Rb3K2CuAs2 (R-3m)

This crystal was derived from Rb3K2CuP2 (R-3m; itself a constructed crystal) by replacing P by As.

How was it computed?
We optimised the atoms and lattice with plane-wave HSE06 in our DFT code, keeping the symmetry. For comparison we relaxed it with r2SCAN (our DFT code), r2SCAN+D4+SOC (our DFT code) and the machine-learned potential PET-OMat-S.

Computing times, on virtual CPUs of a shared Intel Xeon server
Method | k-points | One run
HSE06 (our DFT code) | 5×5×5 | 1.8 min on 4 CPUs
r2SCAN (our DFT code) | 5×5×5 | 88 s on 1 CPU
r2SCAN+D4+SOC (our DFT code) | 5×5×5 | 1.7 min on 2 CPUs
HISS (our DFT code) | 3×3×3 | 1.9 min on 1 CPU
PET-OMat-S | n/a | under 1 s on 1 CPU
One run is the wall time to compute the 8-atom cell from scratch, at fixed geometry with those k-points, plus any analysis of its bands, orbitals and charges, which differs between methods. Semilocal runs correct the energies, forces and stresses of HISS (our DFT code) for a coarse k-mesh, and a single run's time leaves them out.

Where are the atoms?
The crystal is trigonal, R-3m (No. 166, hexagonal axes), with a = 5.866 Å, c = 26.926 Å. Its sites are As 6c (0, 0, 0.4129); K 6c (0, 0, 0.2843); Cu 3b (0, 0, 1/2); Rb 3a (0, 0, 0), 6c (0, 0, 0.1366).

What does the calculation predict?
Property | HSE06 | r2SCAN | r2SCAN+D4+SOC | PET-OMat-S
Band gap (eV) | 1.28 | 1.13 | 1.11 | n/a
Formation energy (eV/atom) | −0.373 | −0.450 | −0.418 | −0.313
Volume per atom (Å³) | 33.43 | 32.71 | 32.33 | 34.08
Bulk modulus (GPa) | 18 | 19 | n/a | 16
Harmonic-mean electron mass (m_e) | n/a | 0.225 | 0.227 | n/a
Harmonic-mean hole mass (m_e) | n/a | n/a | 1.34 | n/a
Shear modulus (GPa) | 8 | 9 | n/a | 10
Debye temperature from elasticity (K) | 162 | 167 | n/a | 179

In HSE06 the gap is indirect. GAM typically makes a semiconductor's gap 0.7 eV too narrow. GAM in the program VASP disagrees on the band gap, giving 0.14 eV. WC in the program GPAW disagrees on the band gap, giving 0.69 eV.

What is known of its stability?
At 0 K, PBEsol in our DFT code finds no imaginary vibration at the zone centre.